Relaxed crystal structures

Ti4Tc3Pt (Pmmm), relaxed in r2SCAN:
{"group": "Pmmm", "cell": {"a": 3.124, "b": 4.396, "c": 8.685}, "sites": [["Ti", "1a", 0, 0, 0], ["Ti", "1c", 0, 0, 0.5], ["Ti", "2r", 0, 0.5, 0.2412], ["Tc", "1f", 0.5, 0.5, 0], ["Tc", "2s", 0.5, 0, 0.2549], ["Pt", "1h", 0.5, 0.5, 0.5]]}

TiCoBi (F-43m), relaxed in PBEsol:
{"group": "F-43m", "cell": {"a": 5.95}, "sites": [["Ti", "4a", 0, 0, 0], ["Co", "4c", 0.25, 0.25, 0.25], ["Bi", "4b", 0.5, 0.5, 0.5]]}
